Relaxed structures from a DFT study of interstitial B at the coincidence interface of C54 TiSi2(001) with two sheets of graphene

They can include metastable forms and reference structures, such as a clean host or a free molecule. Learned potentials proposed many of the starting structures, and made any amorphous part.

A periodic cell (BSi64Ti32), relaxed in r2SCAN+rVV10:
97
Lattice="9.5415 0 0 4.7707 8.214 8.507 4.7707 -8.214 8.507" pbc="T T T"
Ti 7.405 0.013 0.734
Ti 2.634 0.014 0.762
Ti 6.217 -2.048 2.879
Ti 10.979 -2.046 2.875
Si 3.802 -0.692 2.911
Si 8.596 -0.706 2.865
Si 6.214 0.726 2.866
Si 11.007 0.714 2.912
Ti 3.83 2.063 2.875
Ti 8.591 2.064 2.879
Ti 7.408 -4.098 5
Ti 12.178 -4.083 4.998
Si 5.025 -2.756 5
Si 9.789 -2.765 4.997
Si 7.406 -1.32 5
Si 12.169 -1.328 5.01
Ti 5.022 0.017 5.001
Ti 9.788 0.011 5.001
Si 7.403 1.343 4.998
Si 12.182 1.351 5.009
Si 5.02 2.788 4.998
Si 9.783 2.779 5.001
Ti 7.401 4.125 5
Ti 12.172 4.111 4.998
Ti 11.014 -6.208 7.107
Ti 6.238 -6.13 7.126
Si 8.615 -4.813 7.128
Si 13.376 -4.795 7.114
Si 6.22 -3.365 7.125
Si 10.986 -3.379 7.125
Ti 8.602 -2.048 7.122
Ti 13.369 -2.045 7.123
Si 6.213 -0.71 7.117
Si 10.986 -0.706 7.125
Si 8.597 0.731 7.118
Si 13.366 0.728 7.126
Ti 6.207 2.063 7.122
Ti 10.981 2.06 7.123
Si 8.589 3.386 7.124
Si 13.365 3.402 7.124
Si 6.195 4.835 7.129
Si 10.975 4.816 7.115
Ti 8.571 6.146 7.126
Ti 13.336 6.226 7.107
Si 9.79 -6.871 9.243
Si 12.18 -5.425 9.249
Si 7.413 -2.76 9.244
Si 9.8 -1.33 9.242
Si 14.556 -1.312 9.24
Ti 7.404 0.015 9.232
Si 9.793 1.335 9.239
Si 14.549 1.352 9.242
Si 7.395 2.783 9.245
Si 12.169 5.447 9.247
Si 14.561 6.896 9.245
Si 14.656 -6.83 9.349
Si 7.425 -5.409 9.261
Ti 9.801 -4.095 9.253
Ti 14.566 -4.086 9.252
Si 12.176 -2.762 9.251
Ti 12.175 0.014 9.257
Si 12.173 2.786 9.252
Ti 9.784 4.113 9.252
Ti 14.549 4.124 9.253
Si 7.384 5.432 9.261
Si 9.694 6.852 9.35
Ti 15.736 -2.053 11.344
Si 8.617 -0.68 11.337
Si 15.734 0.701 11.339
Ti 8.614 2.07 11.344
Si 10.984 -4.825 11.379
Si 15.75 -4.818 11.378
Si 8.604 -3.386 11.375
Si 13.358 -3.377 11.372
Ti 10.982 -2.046 11.376
Si 13.372 -0.709 11.387
Si 10.978 0.73 11.388
Ti 13.368 2.062 11.377
Si 10.993 3.399 11.371
Si 15.746 3.408 11.374
Si 8.601 4.84 11.38
Si 13.367 4.848 11.38
Si 7.491 -1.49 13.339
Si 16.859 1.514 13.339
Si 9.805 -2.775 13.507
Si 14.552 -2.773 13.49
Si 12.172 -1.312 13.502
Ti 9.74 0.014 13.53
Ti 14.609 0.013 13.529
Si 12.177 1.334 13.501
Si 9.797 2.796 13.491
Si 14.544 2.797 13.508
B 16.947 0.01 14.703
Si 10.996 -0.717 15.638
Si 13.356 0.738 15.639
Si 15.527 -0.865 15.8
Si 18.364 0.887 15.801

A periodic cell (BC48Si42Ti21), relaxed in r2SCAN+rVV10 with the first 33 atoms held:
112
Lattice="7.103 4.1253 0 -7.1453 4.1253 0 0.7723 -0.3913 22.6461" pbc="T T T"
C 6.3 3.184 16.144
C 0.373 1.12 16.191
C 2.747 1.121 16.25
C -0.817 1.809 16.179
C 1.558 1.809 16.234
C 3.932 1.809 16.219
C -0.826 3.184 16.191
C 1.55 3.184 16.238
C 3.924 3.184 16.204
C -2.015 3.872 16.206
C 0.36 3.873 16.208
C 2.735 3.872 16.236
C 5.109 3.873 16.162
C 7.485 3.872 16.178
C -2.023 5.246 16.186
C 0.351 5.247 16.192
C 5.1 5.247 16.18
C -0.837 5.934 16.155
C 1.536 5.935 16.239
C 3.912 5.934 16.238
C 1.527 7.309 16.238
C -3.199 3.184 16.254
C -4.39 3.873 16.267
C 2.726 5.246 16.253
Ti 2.7 6.632 19.547
Si 2.602 1.173 19.602
Ti 0.351 2.51 19.553
Ti 5.094 2.506 19.554
Si -1.908 3.836 19.601
Si 2.838 3.839 19.601
Si 7.571 3.85 19.591
Si 0.211 5.307 19.597
Si 4.976 5.291 19.595
Ti 0.771 0.83 1.175
Si -1.575 2.21 1.182
Si 3.179 2.208 1.167
Si -4.03 3.569 1.17
Si 0.714 3.577 1.168
Si 5.474 3.568 1.186
Ti -1.627 4.955 1.177
Ti 3.124 4.953 1.177
Si 0.777 6.342 1.177
Si -0.449 1.489 3.295
Ti -2.805 2.89 3.293
Ti 1.945 2.896 3.267
Si -5.15 4.28 3.285
Si -0.399 4.291 3.292
Si 4.346 4.28 3.296
Si -2.858 5.615 3.291
Si 1.894 5.624 3.29
Ti -0.448 7.005 3.313
Si 1.943 1.519 5.367
Ti -0.456 2.894 5.39
Ti 4.333 2.887 5.404
Si -2.759 4.283 5.417
Si 1.936 4.292 5.413
Si 6.691 4.259 5.444
Si 4.267 5.609 5.429
Ti 1.929 7.013 5.408
Si -0.438 5.607 5.478
Si 0.626 2.045 7.379
Si 3.156 3.658 7.414
Si -3.901 2.385 7.519
Ti -4.008 5.035 7.543
Si -1.659 6.274 7.526
Si 0.832 7.757 7.523
Si -1.612 3.505 7.579
Ti 5.474 4.913 7.625
Ti 0.808 4.915 7.699
B 1.893 2.79 8.695
Si 3.219 5.13 9.45
Si -0.281 6.95 9.394
Ti 0.851 0.991 9.696
Ti -1.667 4.89 9.668
Si -1.544 2.225 9.786
Si -4.09 3.728 9.757
Si 3.315 2.032 9.947
Si 0.46 3.574 9.896
Ti 5.074 3.97 10.785
C 6.329 4.547 12.791
C -1.998 6.605 12.8
C -0.806 7.292 12.8
C 0.417 1.112 12.894
C 3.952 3.171 12.898
C -0.799 4.542 12.929
C 3.945 4.548 12.938
C -1.991 5.224 12.876
C 5.131 5.237 12.869
C 0.385 6.603 12.918
C -1.978 2.49 12.964
C 0.4 2.482 12.992
C 2.768 2.48 13.032
C -3.165 3.172 13.046
C -0.793 3.17 12.982
C -5.548 4.546 12.995
C -3.173 4.544 13.009
C 0.388 5.234 12.975
C 1.562 7.293 13.015
C 1.583 3.17 13.064
C 1.574 4.547 13.066
C -4.364 5.236 13.051
C 2.754 5.237 13.059
C 2.75 6.607 13.077
Si 1.551 1.837 21.705
Si -0.861 3.166 21.706
Si 3.887 3.169 21.705
Ti -3.228 4.563 21.653
Ti 1.521 4.566 21.655
Ti 6.271 4.563 21.67
Si -0.844 5.961 21.706
Si 3.906 5.956 21.7
Si 1.49 7.297 21.699

A periodic cell (BC48Si42Ti21), relaxed in r2SCAN+rVV10 with the first 33 atoms held:
112
Lattice="7.103 4.1253 0 -7.1453 4.1253 0 0.7723 -0.3913 22.6461" pbc="T T T"
C 6.3 3.184 16.144
C 0.373 1.12 16.191
C 2.747 1.121 16.25
C -0.817 1.809 16.179
C 1.558 1.809 16.234
C 3.932 1.809 16.219
C -0.826 3.184 16.191
C 1.55 3.184 16.238
C 3.924 3.184 16.204
C -2.015 3.872 16.206
C 0.36 3.873 16.208
C 2.735 3.872 16.236
C 5.109 3.873 16.162
C 7.485 3.872 16.178
C -2.023 5.246 16.186
C 0.351 5.247 16.192
C 5.1 5.247 16.18
C -0.837 5.934 16.155
C 1.536 5.935 16.239
C 3.912 5.934 16.238
C 1.527 7.309 16.238
C -3.199 3.184 16.254
C -4.39 3.873 16.267
C 2.726 5.246 16.253
Ti 2.7 6.632 19.547
Si 2.602 1.173 19.602
Ti 0.351 2.51 19.553
Ti 5.094 2.506 19.554
Si -1.908 3.836 19.601
Si 2.838 3.839 19.601
Si 7.571 3.85 19.591
Si 0.211 5.307 19.597
Si 4.976 5.291 19.595
Ti 0.769 0.827 1.17
Si -1.585 2.211 1.173
Si 3.175 2.21 1.18
Si -4.036 3.57 1.169
Si 0.716 3.573 1.182
Si 5.474 3.562 1.18
Ti -1.628 4.952 1.182
Ti 3.122 4.952 1.174
Si 0.777 6.339 1.175
Si -0.446 1.52 3.275
Ti -2.811 2.885 3.284
Ti 1.943 2.892 3.301
Si -5.153 4.287 3.283
Si -0.409 4.282 3.307
Si 4.339 4.261 3.284
Si -2.862 5.606 3.304
Si 1.889 5.611 3.284
Ti -0.452 7.001 3.305
Si 1.913 1.492 5.415
Ti -0.456 2.881 5.421
Ti 4.337 2.883 5.419
Si -2.754 4.275 5.426
Si 1.96 4.306 5.441
Si 6.624 4.32 5.363
Si 4.281 5.581 5.385
Ti 1.919 7.01 5.382
Si -0.46 5.601 5.478
Si -3.875 2.277 7.444
Si -6.436 3.764 7.381
Si 0.751 2.279 7.544
Si 3.063 3.397 7.482
Si -1.669 3.474 7.614
Ti -4.046 4.877 7.592
Ti 5.463 4.905 7.627
Si -1.671 6.243 7.551
Ti 0.821 5.036 7.718
B 1.866 7.136 8.977
Si 3.086 4.86 9.358
Si -0.245 6.922 9.425
Ti 0.866 0.917 9.664
Si 3.259 2.222 9.741
Si 0.681 3.435 9.673
Ti -1.625 4.872 9.714
Si -1.467 2.234 9.805
Si -3.91 4.006 10.084
Ti 5.061 3.986 10.768
C -0.815 4.565 12.846
C 6.316 4.57 12.803
C -2.013 6.627 12.77
C -0.82 7.317 12.777
C 0.403 1.135 12.923
C -0.807 3.194 12.935
C 3.938 3.194 12.86
C 3.931 4.572 12.902
C -2.008 5.247 12.866
C 0.376 5.259 12.865
C 5.119 5.263 12.87
C 0.374 6.63 12.877
C -1.992 2.514 12.988
C 0.386 2.506 12.956
C 2.755 2.503 13.001
C 1.57 3.194 12.985
C 1.561 4.572 12.955
C 2.74 5.263 13.005
C 1.546 7.316 13.046
C 1.583 0.445 13.059
C 2.769 1.136 13.104
C -3.175 3.196 13.114
C -3.183 4.571 13.079
C 2.736 6.63 13.102
Si 1.551 1.836 21.706
Si -0.86 3.169 21.705
Si 3.885 3.165 21.706
Ti -3.23 4.563 21.656
Ti 1.52 4.564 21.658
Ti 6.27 4.561 21.669
Si -0.847 5.955 21.706
Si 3.903 5.955 21.698
Si 1.489 7.295 21.695

A periodic cell (BC48Si42Ti21), relaxed in r2SCAN+rVV10 with the first 33 atoms held:
112
Lattice="7.103 4.1253 0 -7.1453 4.1253 0 0.7723 -0.3913 22.6461" pbc="T T T"
C 6.3 3.184 16.144
C 0.373 1.12 16.191
C 2.747 1.121 16.25
C -0.817 1.809 16.179
C 1.558 1.809 16.234
C 3.932 1.809 16.219
C -0.826 3.184 16.191
C 1.55 3.184 16.238
C 3.924 3.184 16.204
C -2.015 3.872 16.206
C 0.36 3.873 16.208
C 2.735 3.872 16.236
C 5.109 3.873 16.162
C 7.485 3.872 16.178
C -2.023 5.246 16.186
C 0.351 5.247 16.192
C 5.1 5.247 16.18
C -0.837 5.934 16.155
C 1.536 5.935 16.239
C 3.912 5.934 16.238
C 1.527 7.309 16.238
C -3.199 3.184 16.254
C -4.39 3.873 16.267
C 2.726 5.246 16.253
Ti 2.7 6.632 19.547
Si 2.602 1.173 19.602
Ti 0.351 2.51 19.553
Ti 5.094 2.506 19.554
Si -1.908 3.836 19.601
Si 2.838 3.839 19.601
Si 7.571 3.85 19.591
Si 0.211 5.307 19.597
Si 4.976 5.291 19.595
Ti 0.769 0.831 1.176
Si -1.579 2.214 1.181
Si 3.177 2.213 1.184
Si -4.036 3.572 1.173
Si 0.717 3.577 1.187
Si 5.477 3.566 1.181
Ti -1.627 4.955 1.185
Ti 3.123 4.956 1.177
Si 0.776 6.342 1.18
Si -0.447 1.512 3.297
Ti -2.805 2.892 3.291
Ti 1.945 2.896 3.306
Si -5.146 4.295 3.291
Si -0.406 4.288 3.312
Si 4.344 4.262 3.281
Si -2.86 5.611 3.31
Si 1.896 5.624 3.288
Ti -0.45 7.013 3.312
Si 1.924 1.501 5.43
Ti -0.444 2.895 5.433
Ti 4.334 2.894 5.426
Si -2.76 4.281 5.438
Si 1.953 4.314 5.434
Si 6.67 4.308 5.411
Si 4.316 5.575 5.378
Ti 1.918 7.016 5.396
Si -0.476 5.618 5.473
Si -3.817 2.301 7.389
Si -6.369 3.709 7.444
Si 3.035 3.432 7.482
Si 0.754 2.273 7.553
Si -1.627 3.494 7.64
Ti -4.026 4.901 7.642
Ti 5.496 4.911 7.649
Si -1.702 6.233 7.552
Ti 0.754 4.992 7.655
Si 3.22 4.93 9.351
Si -0.289 6.937 9.419
Si -4.863 2.986 9.494
Ti 0.894 0.962 9.695
Si 0.707 3.474 9.661
Ti -1.763 4.891 9.746
Si 3.224 2.398 9.793
Si -1.426 2.274 9.853
B -3.975 4.62 9.996
Ti 5.104 4.016 10.798
C -1.98 6.6 12.718
C 3.971 3.166 12.837
C -0.781 4.536 12.81
C 6.348 4.542 12.837
C -1.975 5.217 12.774
C 0.409 5.23 12.848
C -0.787 7.291 12.768
C 0.435 1.107 12.942
C -0.773 3.168 12.94
C 3.964 4.543 12.917
C 5.153 5.234 12.905
C 0.407 6.601 12.857
C -1.958 2.487 12.987
C 0.419 2.479 12.978
C 2.787 2.474 12.973
C 1.603 3.166 12.992
C -5.528 4.542 13.032
C -3.152 4.539 12.973
C 1.593 4.544 12.957
C -4.343 5.231 13.037
C 2.772 5.235 13.004
C 1.579 7.288 13.013
C -3.144 3.17 13.057
C 2.769 6.604 13.068
Si 1.553 1.839 21.709
Si -0.86 3.171 21.709
Si 3.886 3.168 21.708
Ti -3.228 4.566 21.659
Ti 1.522 4.567 21.66
Ti 6.272 4.565 21.67
Si -0.845 5.958 21.708
Si 3.906 5.959 21.7
Si 1.491 7.299 21.698

A periodic cell (BC48Si42Ti21), relaxed in r2SCAN+rVV10 with the first 33 atoms held:
112
Lattice="7.103 4.1253 0 -7.1453 4.1253 0 0.7723 -0.3913 22.6461" pbc="T T T"
C 6.3 3.184 16.144
C 0.373 1.12 16.191
C 2.747 1.121 16.25
C -0.817 1.809 16.179
C 1.558 1.809 16.234
C 3.932 1.809 16.219
C -0.826 3.184 16.191
C 1.55 3.184 16.238
C 3.924 3.184 16.204
C -2.015 3.872 16.206
C 0.36 3.873 16.208
C 2.735 3.872 16.236
C 5.109 3.873 16.162
C 7.485 3.872 16.178
C -2.023 5.246 16.186
C 0.351 5.247 16.192
C 5.1 5.247 16.18
C -0.837 5.934 16.155
C 1.536 5.935 16.239
C 3.912 5.934 16.238
C 1.527 7.309 16.238
C -3.199 3.184 16.254
C -4.39 3.873 16.267
C 2.726 5.246 16.253
Ti 2.7 6.632 19.547
Si 2.602 1.173 19.602
Ti 0.351 2.51 19.553
Ti 5.094 2.506 19.554
Si -1.908 3.836 19.601
Si 2.838 3.839 19.601
Si 7.571 3.85 19.591
Si 0.211 5.307 19.597
Si 4.976 5.291 19.595
Ti 0.775 0.825 1.181
Si -1.569 2.204 1.183
Si 3.18 2.208 1.176
Si -4.028 3.569 1.177
Si 0.721 3.572 1.182
Si 5.473 3.565 1.186
Ti -1.621 4.949 1.177
Ti 3.126 4.954 1.182
Si 0.777 6.338 1.183
Si -0.446 1.489 3.306
Ti -2.799 2.875 3.291
Ti 1.95 2.887 3.289
Si -5.148 4.271 3.307
Si -0.403 4.277 3.305
Si 4.349 4.287 3.298
Si -2.852 5.599 3.286
Si 1.897 5.626 3.3
Ti -0.451 7.007 3.317
Si 1.912 1.491 5.396
Ti -0.428 2.879 5.423
Ti 4.345 2.873 5.377
Si -2.754 4.261 5.412
Si 1.965 4.305 5.419
Ti 1.928 7.004 5.445
Si 6.68 4.284 5.459
Si -0.453 5.611 5.459
Si 4.267 5.595 5.45
Si 3.068 3.349 7.396
Si -6.338 3.678 7.521
Ti -3.999 4.913 7.539
Si -1.694 6.249 7.52
Si 0.753 2.248 7.561
Si -3.902 2.306 7.608
Si -1.644 3.502 7.568
Ti 0.765 4.966 7.639
Ti 5.436 4.909 7.663
Si 2.836 4.643 9.283
Si -0.381 6.985 9.407
Ti 0.836 0.924 9.719
Si -1.298 2.271 9.742
Si 0.713 3.49 9.692
Ti -1.64 4.89 9.698
Si 3.253 2.109 9.761
Si -4.173 3.723 9.797
B -3.206 1.968 10.12
Ti 4.936 4.164 10.775
C 5.054 2.578 12.742
C 6.247 3.264 12.772
C -0.89 4.637 12.771
C 6.235 4.643 12.819
C -2.087 5.319 12.767
C 0.298 5.331 12.847
C 0.325 1.208 12.892
C 0.308 2.578 12.923
C -0.886 3.265 12.888
C 3.86 3.268 12.867
C 5.042 5.332 12.937
C 0.295 6.7 12.87
C 1.506 0.515 12.992
C 2.691 1.206 13.007
C -2.068 2.586 12.99
C 2.675 2.574 12.957
C 1.491 3.267 12.964
C -3.263 4.639 12.967
C 1.482 4.644 12.975
C 3.853 4.642 12.977
C 1.468 7.387 13.025
C -3.256 3.27 13.074
C 2.66 5.333 13.07
C 2.658 6.704 13.118
Si 1.551 1.833 21.708
Si -0.861 3.163 21.707
Si 3.888 3.168 21.708
Ti -3.228 4.56 21.658
Ti 1.52 4.564 21.66
Ti 6.271 4.56 21.668
Si -0.844 5.959 21.709
Si 3.907 5.955 21.701
Si 1.488 7.294 21.701

A periodic cell (BC48Si42Ti21), relaxed in r2SCAN+rVV10 with the first 33 atoms held:
112
Lattice="7.103 4.1253 0 -7.1453 4.1253 0 0.7723 -0.3913 22.6461" pbc="T T T"
C 6.3 3.184 16.144
C 0.373 1.12 16.191
C 2.747 1.121 16.25
C -0.817 1.809 16.179
C 1.558 1.809 16.234
C 3.932 1.809 16.219
C -0.826 3.184 16.191
C 1.55 3.184 16.238
C 3.924 3.184 16.204
C -2.015 3.872 16.206
C 0.36 3.873 16.208
C 2.735 3.872 16.236
C 5.109 3.873 16.162
C 7.485 3.872 16.178
C -2.023 5.246 16.186
C 0.351 5.247 16.192
C 5.1 5.247 16.18
C -0.837 5.934 16.155
C 1.536 5.935 16.239
C 3.912 5.934 16.238
C 1.527 7.309 16.238
C -3.199 3.184 16.254
C -4.39 3.873 16.267
C 2.726 5.246 16.253
Ti 2.7 6.632 19.547
Si 2.602 1.173 19.602
Ti 0.351 2.51 19.553
Ti 5.094 2.506 19.554
Si -1.908 3.836 19.601
Si 2.838 3.839 19.601
Si 7.571 3.85 19.591
Si 0.211 5.307 19.597
Si 4.976 5.291 19.595
Ti 0.77 0.841 1.182
Si -1.573 2.22 1.186
Si 3.175 2.223 1.183
Si -4.031 3.584 1.18
Si 0.715 3.588 1.186
Si 5.471 3.583 1.192
Ti -1.626 4.966 1.185
Ti 3.123 4.968 1.187
Si 0.777 6.353 1.186
Si -0.445 1.518 3.306
Ti -2.799 2.905 3.296
Ti 1.947 2.917 3.297
Si -5.149 4.3 3.303
Si -0.402 4.309 3.314
Si 4.346 4.301 3.307
Si -2.853 5.635 3.302
Si 1.895 5.645 3.307
Ti -0.449 7.029 3.32
Si 1.904 1.53 5.397
Ti -0.447 2.911 5.426
Ti 4.327 2.907 5.419
Si -2.753 4.299 5.413
Si 1.96 4.33 5.44
Si 6.674 4.304 5.446
Si 4.269 5.628 5.441
Ti 1.919 7.038 5.433
Si -0.462 5.64 5.489
Si 0.765 2.294 7.537
Si -3.9 2.393 7.528
Si 3.063 3.464 7.497
Si -6.338 3.724 7.506
Ti -3.997 4.995 7.519
Si -1.631 3.546 7.597
Ti 5.473 4.944 7.615
Si -1.698 6.294 7.567
Ti 0.797 5.026 7.676
Si 3.136 5.032 9.368
Si -0.277 6.914 9.403
Ti 0.768 0.97 9.693
Si 3.193 2.232 9.735
Si -1.368 2.251 9.745
Si 0.731 3.492 9.654
Si -4.285 3.808 9.698
Ti -1.758 4.881 9.795
B -3.012 2.722 10.748
Ti 5.061 4.018 10.76
C -3.033 2.963 12.371
C -3.033 4.403 12.523
C -1.841 5.08 12.504
C -1.851 6.47 12.63
C -0.643 4.393 12.681
C -1.82 2.34 12.845
C 4.098 3.028 12.82
C -4.199 5.081 12.807
C -0.66 7.147 12.813
C 2.92 2.324 12.95
C -0.655 3.022 12.902
C -5.392 4.398 12.897
C 4.088 4.401 12.918
C 6.478 4.397 12.902
C 0.525 5.079 12.915
C 5.285 5.097 12.929
C 0.527 6.454 12.919
C 2.892 6.454 12.905
C 1.715 7.14 12.949
C 0.57 0.963 12.97
C 2.89 5.101 13.047
C 0.544 2.338 13.053
C 1.734 3.017 13.1
C 1.712 4.399 13.104
Si 1.555 1.846 21.71
Si -0.858 3.176 21.71
Si 3.89 3.18 21.711
Ti -3.224 4.574 21.662
Ti 1.524 4.576 21.662
Ti 6.275 4.572 21.671
Si -0.841 5.971 21.711
Si 3.91 5.966 21.703
Si 1.491 7.306 21.702

A periodic cell (BC48Si42Ti21), relaxed in r2SCAN+rVV10 with the first 33 atoms held:
112
Lattice="7.103 4.1253 0 -7.1453 4.1253 0 0.7723 -0.3913 22.6461" pbc="T T T"
C 6.3 3.184 16.144
C 0.373 1.12 16.191
C 2.747 1.121 16.25
C -0.817 1.809 16.179
C 1.558 1.809 16.234
C 3.932 1.809 16.219
C -0.826 3.184 16.191
C 1.55 3.184 16.238
C 3.924 3.184 16.204
C -2.015 3.872 16.206
C 0.36 3.873 16.208
C 2.735 3.872 16.236
C 5.109 3.873 16.162
C 7.485 3.872 16.178
C -2.023 5.246 16.186
C 0.351 5.247 16.192
C 5.1 5.247 16.18
C -0.837 5.934 16.155
C 1.536 5.935 16.239
C 3.912 5.934 16.238
C 1.527 7.309 16.238
C -3.199 3.184 16.254
C -4.39 3.873 16.267
C 2.726 5.246 16.253
Ti 2.7 6.632 19.547
Si 2.602 1.173 19.602
Ti 0.351 2.51 19.553
Ti 5.094 2.506 19.554
Si -1.908 3.836 19.601
Si 2.838 3.839 19.601
Si 7.571 3.85 19.591
Si 0.211 5.307 19.597
Si 4.976 5.291 19.595
Ti 0.77 0.836 1.18
Si -1.574 2.216 1.184
Si 3.175 2.216 1.179
Si -4.032 3.578 1.181
Si 0.715 3.584 1.18
Si 5.47 3.579 1.187
Ti -1.627 4.961 1.181
Ti 3.123 4.962 1.183
Si 0.776 6.345 1.18
Si -0.45 1.507 3.302
Ti -2.802 2.893 3.293
Ti 1.944 2.907 3.287
Si -5.15 4.297 3.301
Si -0.405 4.296 3.305
Si 4.347 4.295 3.306
Si -2.853 5.628 3.298
Si 1.895 5.635 3.302
Ti -0.449 7.023 3.307
Si 1.899 1.53 5.401
Ti -0.439 2.898 5.423
Ti 4.327 2.899 5.415
Si -2.762 4.282 5.401
Si 1.964 4.314 5.424
Si 6.694 4.29 5.439
Si 4.266 5.618 5.448
Ti 1.92 7.03 5.427
Si -0.459 5.635 5.457
Si 3.061 3.426 7.495
Si -6.298 3.738 7.515
Ti -3.994 4.979 7.498
Si -1.69 6.262 7.538
Si 0.739 2.27 7.568
Si -3.933 2.391 7.562
Si -1.634 3.539 7.566
Ti 5.485 4.905 7.601
Ti 0.776 5.017 7.612
Si 3.067 4.931 9.392
Si -0.259 6.909 9.351
Si 0.9 3.581 9.639
Si 3.194 2.129 9.741
Si -1.849 2.185 9.661
Ti 0.7 1.02 9.766
Si -4.173 3.779 9.764
Ti -1.668 4.83 9.75
Ti 5.05 3.84 10.739
B -0.516 3.006 10.8
C -0.644 3.016 12.444
C 6.457 4.413 12.647
C -0.669 4.422 12.697
C -1.863 5.088 12.715
C -1.877 6.475 12.717
C -0.68 7.162 12.731
C -1.861 2.347 12.799
C 5.249 5.106 12.795
C 0.55 0.976 12.85
C 0.537 2.335 12.893
C 4.074 3.034 12.912
C -3.048 4.404 12.9
C 0.502 5.098 12.916
C 0.503 6.471 12.92
C -3.028 3.027 12.99
C -5.423 4.406 13.045
C 4.068 4.41 12.966
C 2.895 2.339 13.073
C 1.7 3.024 13.086
C 1.69 4.408 13.068
C -4.229 5.092 13.058
C 2.872 5.097 13.109
C 2.879 6.47 13.131
C 1.684 7.155 13.078
Si 1.553 1.842 21.708
Si -0.86 3.172 21.709
Si 3.889 3.174 21.708
Ti -3.227 4.568 21.66
Ti 1.523 4.572 21.66
Ti 6.273 4.569 21.67
Si -0.843 5.967 21.708
Si 3.909 5.963 21.702
Si 1.49 7.302 21.701

A periodic cell (BC48Si42Ti21), relaxed in r2SCAN+rVV10 with the first 33 atoms held:
112
Lattice="7.103 4.1253 0 -7.1453 4.1253 0 0.7723 -0.3913 22.6461" pbc="T T T"
C 6.3 3.184 16.144
C 0.373 1.12 16.191
C 2.747 1.121 16.25
C -0.817 1.809 16.179
C 1.558 1.809 16.234
C 3.932 1.809 16.219
C -0.826 3.184 16.191
C 1.55 3.184 16.238
C 3.924 3.184 16.204
C -2.015 3.872 16.206
C 0.36 3.873 16.208
C 2.735 3.872 16.236
C 5.109 3.873 16.162
C 7.485 3.872 16.178
C -2.023 5.246 16.186
C 0.351 5.247 16.192
C 5.1 5.247 16.18
C -0.837 5.934 16.155
C 1.536 5.935 16.239
C 3.912 5.934 16.238
C 1.527 7.309 16.238
C -3.199 3.184 16.254
C -4.39 3.873 16.267
C 2.726 5.246 16.253
Ti 2.7 6.632 19.547
Si 2.602 1.173 19.602
Ti 0.351 2.51 19.553
Ti 5.094 2.506 19.554
Si -1.908 3.836 19.601
Si 2.838 3.839 19.601
Si 7.571 3.85 19.591
Si 0.211 5.307 19.597
Si 4.976 5.291 19.595
Ti 0.772 0.833 1.155
Si -1.576 2.209 1.16
Si 3.173 2.208 1.16
Si -4.029 3.575 1.152
Si 0.719 3.581 1.162
Si 5.475 3.577 1.165
Ti -1.625 4.956 1.164
Ti 3.126 4.956 1.16
Si 0.782 6.338 1.159
Si -0.448 1.504 3.267
Ti -2.804 2.894 3.255
Ti 1.948 2.899 3.264
Si -5.152 4.288 3.258
Si -0.403 4.288 3.286
Si 4.352 4.278 3.273
Si -2.849 5.633 3.28
Si 1.897 5.615 3.272
Ti -0.445 7.01 3.27
Si 1.927 1.5 5.367
Ti -0.425 2.887 5.385
Ti 4.323 2.894 5.41
Si -2.758 4.281 5.376
Si 1.989 4.303 5.424
Si 6.723 4.277 5.365
Si -0.476 5.622 5.427
Si 4.255 5.611 5.373
Ti 1.929 7.019 5.355
Si 0.764 7.738 7.449
Si -3.962 2.311 7.482
Si 0.852 2.268 7.49
Si -1.655 3.49 7.528
Ti -3.974 4.98 7.483
Ti 5.518 4.952 7.456
Ti 0.753 4.961 7.579
Si -1.661 6.388 7.612
Si 3.172 3.554 7.675
Si 2.664 5.2 9.544
Ti 0.771 0.823 9.558
Si -0.051 6.775 9.559
Si -1.664 2.152 9.676
Si -4.075 3.643 9.699
Ti -1.637 4.811 9.655
Si 0.487 3.199 9.755
Si 3.094 1.922 9.881
Ti 4.812 3.764 9.866
B 0.702 5.046 9.939
C 5.114 3.972 12.845
C -0.798 0.54 12.902
C 5.122 2.596 12.948
C 3.921 4.662 12.903
C 0.39 -0.15 12.973
C -3.187 1.913 12.962
C -0.81 1.912 13.005
C -4.375 2.6 13.032
C -2 2.599 13.001
C 2.739 3.974 13.039
C -0.831 6.036 12.985
C 1.542 6.036 13.028
C 0.355 6.724 12.981
C 1.573 0.537 13.089
C 1.564 1.912 13.137
C 3.939 1.912 13.086
C 0.373 2.599 13.109
C 2.75 2.601 13.115
C -4.383 3.974 13.106
C -2.01 3.974 13.059
C 0.366 3.974 13.111
C -3.198 4.663 13.111
C -0.822 4.662 13.057
C 1.552 4.662 13.077
Ti -3.228 4.565 21.646
Ti 1.522 4.567 21.648
Si 1.549 1.84 21.697
Si -0.858 3.169 21.697
Si 3.892 3.171 21.697
Ti 6.272 4.565 21.656
Si -0.847 5.961 21.698
Si 3.905 5.96 21.69
Si 1.493 7.297 21.689
